Relaxed crystal structures

MnZnGa (P4/nmm), relaxed in r2SCAN:
{"group": "P4/nmm", "origin": 1, "cell": {"a": 3.856, "c": 6.246}, "sites": [["Mn", "2a", 0, 0, 0], ["Zn", "2c", 0, 0.5, 0.3054], ["Ga", "2c", 0, 0.5, 0.7072]]}

MnGa (P21), relaxed in r2SCAN:
{"group": "P2_1", "cell": {"a": 4.934, "b": 4.902, "c": 4.94, "beta": 94.37}, "sites": [["Mn", "2a", 0.077, 0, 0.36], ["Mn", "2a", 0.3799, 0.7991, 0.8604], ["Ga", "2a", 0.1135, 0.4947, 0.1645], ["Ga", "2a", 0.431, 0.3056, 0.6364]]}

Mn4Ga3Ge (R3), relaxed in r2SCAN:
{"group": "R3", "cell": {"a": 7.085, "c": 8.122}, "sites": [["Mn", "3a", 0, 0, 0.143], ["Mn", "9b", 0.0626, 0.6435, 0.2767], ["Ge", "3a", 0, 0, 0.8315], ["Ga", "9b", 0.2789, 0.0375, 0.3794]]}

MnNiGa (I4mm), relaxed in r2SCAN:
{"group": "I4mm", "cell": {"a": 3.089, "c": 8.207}, "sites": [["Mn", "2a", 0, 0, 0], ["Ni", "2a", 0, 0, 0.6666], ["Ga", "2a", 0, 0, 0.3185]]}

MnPtGa4 (R-3m), relaxed in r2SCAN:
{"group": "R-3m", "cell": {"a": 4.166, "c": 20.719}, "sites": [["Mn", "3a", 0, 0, 0], ["Pt", "3b", 0, 0, 0.5], ["Ga", "6c", 0, 0, 0.1221], ["Ga", "6c", 0, 0, 0.3748]]}

MnIr4Ga3 (R-3m), relaxed in r2SCAN:
{"group": "R-3m", "cell": {"a": 4.28, "c": 20.973}, "sites": [["Mn", "3a", 0, 0, 0], ["Ga", "3b", 0, 0, 0.5], ["Ga", "6c", 0, 0, 0.2534], ["Ir", "6c", 0, 0, 0.1272], ["Ir", "6c", 0, 0, 0.3779]]}

Y4Mn3Ga4Al (R3m), relaxed in r2SCAN:
{"group": "R3m", "cell": {"a": 5.52, "c": 26.988}, "sites": [["Mn", "9b", 0.5003, 0.4997, 0], ["Ga", "9b", 0.5001, 0.4999, 0.4998], ["Ga", "3a", 0, 0, 0.2541], ["Al", "3a", 0, 0, 0.7472], ["Y", "3a", 0, 0, 0.063], ["Y", "3a", 0, 0, 0.9368], ["Y", "3a", 0, 0, 0.4397], ["Y", "3a", 0, 0, 0.5607]]}
